Relaxed structures: Cu4TiTe4

In Cu4TiTe4, a fraction x of the Cu atoms was replaced by Ag. Every composition used one cell of 9 atoms with 4 of these sites, and the atoms and the lattice relaxed.

Cu4TiTe4 (I-42m), relaxed in HSE06 (VASP):
{"group": "I-42m", "cell": {"a": 5.989, "c": 12.115}, "sites": [["Cu", "4c", 0, 0.5, 0], ["Cu", "4e", 0, 0, 0.2384], ["Te", "8i", 0.2458, 0.2458, 0.6242], ["Ti", "2a", 0, 0, 0]]}

Cu4TiTe4 (I-42m), relaxed in PBEsol (GPAW):
{"group": "I-42m", "cell": {"a": 5.878, "c": 11.95}, "sites": [["Cu", "4c", 0, 0.5, 0], ["Cu", "4e", 0, 0, 0.2359], ["Te", "8i", 0.24, 0.24, 0.626], ["Ti", "2a", 0, 0, 0]]}

Cu4TiTe4 (I-42m), relaxed in GAM (VASP):
{"group": "I-42m", "cell": {"a": 6.157, "c": 12.529}, "sites": [["Cu", "4c", 0, 0.5, 0], ["Cu", "4e", 0, 0, 0.2261], ["Te", "8i", 0.2465, 0.2465, 0.6217], ["Ti", "2a", 0, 0, 0]]}

Cu4TiTe4 (I-42m), relaxed in optB88-vdW (VASP):
{"group": "I-42m", "cell": {"a": 5.995, "c": 12.162}, "sites": [["Cu", "4c", 0, 0.5, 0], ["Cu", "4e", 0, 0, 0.2352], ["Te", "8i", 0.2416, 0.2416, 0.6253], ["Ti", "2a", 0, 0, 0]]}

Cu3AgTiTe4 (I222), relaxed in PBEsol (GPAW):
{"group": "I222", "cell": {"a": 5.917, "b": 6.12, "c": 11.914}, "sites": [["Ag", "2d", 0, 0.5, 0], ["Cu", "2b", 0, 0.5, 0.5], ["Cu", "4i", 0, 0, 0.2405], ["Te", "8k", 0.2328, 0.2596, 0.3693], ["Ti", "2a", 0, 0, 0]]}

Cu2Ag2TiTe4 (C2), relaxed in PBEsol (GPAW):
{"group": "C2", "cell": {"a": 8.489, "b": 12.21, "c": 5.992, "beta": 132.99}, "sites": [["Ag", "2a", 0, 0.2453, 0], ["Ag", "2b", 0, 0.5008, 0.5], ["Cu", "2a", 0, 0.7609, 0], ["Cu", "2b", 0, 0.0012, 0.5], ["Te", "4c", 0.2279, 0.8728, 0.4832], ["Te", "4c", 0.2483, 0.6219, 0.0267], ["Ti", "2a", 0, 0.0023, 0]]}

Cu2Ag2TiTe4 (C2), relaxed in r2SCAN (VASP):
{"group": "C2", "cell": {"a": 8.628, "b": 12.313, "c": 6.082, "beta": 132.66}, "sites": [["Ag", "2a", 0, 0.2482, 0], ["Ag", "2b", 0, 0.5013, 0.5], ["Cu", "2a", 0, 0.7595, 0], ["Cu", "2b", 0, 0.0007, 0.5], ["Te", "4c", 0.2231, 0.8731, 0.4743], ["Te", "4c", 0.2474, 0.1209, 0.9707], ["Ti", "2a", 0, 0.0023, 0]]}

Cu2Ag2TiTe4 (C2), relaxed in GAM (VASP):
{"group": "C2", "cell": {"a": 8.976, "b": 12.8, "c": 6.283, "beta": 132.4}, "sites": [["Ag", "2a", 0, 0.2409, 0], ["Ag", "2b", 0, 0.5007, 0.5], ["Cu", "2a", 0, 0.773, 0], ["Cu", "2b", 0, 0.9999, 0.5], ["Te", "4c", 0.2205, 0.8769, 0.4692], ["Te", "4c", 0.2405, 0.1158, 0.9705], ["Ti", "2a", 0, 0.0001, 0]]}

Cu2Ag2TiTe4 (C2), relaxed in optB88-vdW (VASP):
{"group": "C2", "cell": {"a": 8.659, "b": 12.402, "c": 6.111, "beta": 132.77}, "sites": [["Ag", "2a", 0, 0.2463, 0], ["Ag", "2b", 0, 0.5013, 0.5], ["Cu", "2a", 0, 0.761, 0], ["Cu", "2b", 0, 0.001, 0.5], ["Te", "4c", 0.2253, 0.8732, 0.4781], ["Te", "4c", 0.2493, 0.121, 0.972], ["Ti", "2a", 0, 0.0022, 0]]}

CuAg3TiTe4 (I222), relaxed in PBEsol (GPAW):
{"group": "I222", "cell": {"a": 6.035, "b": 6.259, "c": 12.659}, "sites": [["Ag", "2d", 0, 0.5, 0], ["Ag", "4i", 0, 0, 0.2409], ["Cu", "2b", 0, 0.5, 0.5], ["Te", "8k", 0.2323, 0.2591, 0.6179], ["Ti", "2a", 0, 0, 0]]}

CuAg3TiTe4 (I222), relaxed in r2SCAN (VASP):
{"group": "I222", "cell": {"a": 6.123, "b": 6.402, "c": 12.834}, "sites": [["Ag", "2d", 0, 0.5, 0], ["Ag", "4i", 0, 0, 0.2431], ["Cu", "2b", 0, 0.5, 0.5], ["Te", "8k", 0.2354, 0.264, 0.6167], ["Ti", "2a", 0, 0, 0]]}

Ag4TiTe4 (I-42m), relaxed in GAM (VASP):
{"group": "I-42m", "cell": {"a": 6.733, "c": 13.14}, "sites": [["Ag", "4c", 0, 0.5, 0], ["Ag", "4e", 0, 0, 0.2476], ["Te", "8i", 0.2343, 0.2343, 0.1183], ["Ti", "2a", 0, 0, 0]]}

Ag4TiTe4 (I-42m), relaxed in optB88-vdW (VASP):
{"group": "I-42m", "cell": {"a": 6.458, "c": 12.764}, "sites": [["Ag", "4c", 0, 0.5, 0], ["Ag", "4e", 0, 0, 0.2484], ["Te", "8i", 0.2438, 0.2438, 0.1223], ["Ti", "2a", 0, 0, 0]]}
